Relaxed surfaces of HfNiSi (Pnma)

Miller indices refer to the conventional cell with roughly a = 6.4 Å, b = 3.9 Å, c = 7.2 Å. A slab's termination, or an adsorbate's site, needn't be the most stable one. Unless it was free, the lattice is the bulk crystal's, which may come from another functional.

A (210) slab (16 Hf, 16 Ni and 16 Si atoms), relaxed in r2SCAN:
48
Lattice="7.1794 0 0 0 9.8866 0 0 0 23.7538" pbc="T T F"
Si 6.305 2.452 7.471
Si 4.464 7.395 7.471
Hf 4.976 4.803 7.787
Hf 5.793 9.747 7.787
Ni 4.096 1.963 8.287
Ni 6.673 6.907 8.287
Ni 0.421 4.194 8.451
Ni 3.169 9.137 8.451
Hf 1.356 1.462 8.739
Hf 2.234 6.406 8.739
Si 2.738 3.764 8.759
Si 0.852 8.707 8.759
Si 4.39 0.428 9.985
Si 6.379 5.371 9.985
Hf 5.826 2.738 10.172
Hf 4.943 7.681 10.172
Ni 4.037 4.784 10.538
Ni 6.732 9.727 10.538
Ni 3.12 2.211 10.77
Ni 0.47 7.154 10.77
Hf 1.371 4.278 11.159
Hf 2.218 9.221 11.159
Si 0.794 1.64 11.363
Si 2.795 6.583 11.363
Si 4.384 3.303 12.391
Si 6.385 8.247 12.391
Hf 4.961 0.665 12.595
Hf 5.808 5.609 12.595
Ni 6.709 2.732 12.984
Ni 4.06 7.676 12.984
Ni 0.448 0.159 13.216
Ni 3.142 5.103 13.216
Hf 2.237 2.206 13.582
Hf 1.353 7.149 13.582
Si 0.8 4.516 13.769
Si 2.79 9.459 13.769
Si 6.328 1.179 14.994
Hf 4.946 3.481 15.015
Si 4.441 6.123 14.994
Hf 5.823 8.424 15.015
Ni 4.011 0.75 15.302
Ni 6.758 5.693 15.302
Ni 0.506 2.98 15.467
Ni 3.083 7.923 15.467
Hf 1.387 0.14 15.966
Hf 2.203 5.083 15.966
Si 2.715 2.491 16.283
Si 0.874 7.435 16.283

A (210) slab with H added as an adsorbate (1 H, 16 Hf, 16 Ni and 16 Si atoms), relaxed in r2SCAN with the first 24 atoms held:
49
Lattice="7.1794 0 0 0 9.8866 0 0 0 23.7538" pbc="T T F"
Si 6.305 2.452 6.221
Si 4.464 7.395 6.221
Hf 4.976 4.803 6.537
Hf 5.793 9.747 6.537
Ni 4.096 1.963 7.037
Ni 6.673 6.907 7.037
Ni 0.421 4.194 7.201
Ni 3.169 9.137 7.201
Hf 1.356 1.462 7.489
Si 2.738 3.764 7.509
Hf 2.234 6.406 7.489
Si 0.852 8.707 7.509
Si 4.39 0.428 8.735
Si 6.379 5.371 8.735
Hf 5.826 2.738 8.922
Hf 4.943 7.681 8.922
Ni 4.037 4.784 9.288
Ni 6.732 9.727 9.288
Ni 3.12 2.211 9.52
Ni 0.47 7.154 9.52
Hf 1.371 4.278 9.909
Hf 2.218 9.221 9.909
Si 0.794 1.64 10.113
Si 2.795 6.583 10.113
Si 4.389 3.298 11.141
Si 6.389 8.244 11.149
Hf 5.814 5.609 11.344
Hf 4.949 0.659 11.351
Ni 6.706 2.726 11.74
Ni 4.058 7.689 11.748
Ni 3.152 5.099 11.943
Ni 0.438 0.158 11.968
Hf 2.251 2.196 12.336
Hf 1.368 7.14 12.343
Si 0.806 4.509 12.517
Si 2.756 9.466 12.504
Si 6.315 1.184 13.742
Si 4.425 6.136 13.721
Hf 4.947 3.486 13.756
Hf 5.84 8.43 13.801
Ni 6.761 5.711 14.042
Ni 3.996 0.686 14.127
Ni 0.516 2.979 14.216
Ni 3.123 7.985 14.263
Hf 1.376 0.156 14.719
Hf 2.202 5.078 14.716
Si 2.722 2.498 15.034
Si 0.896 7.442 15.037
H 4.164 9.109 14.997
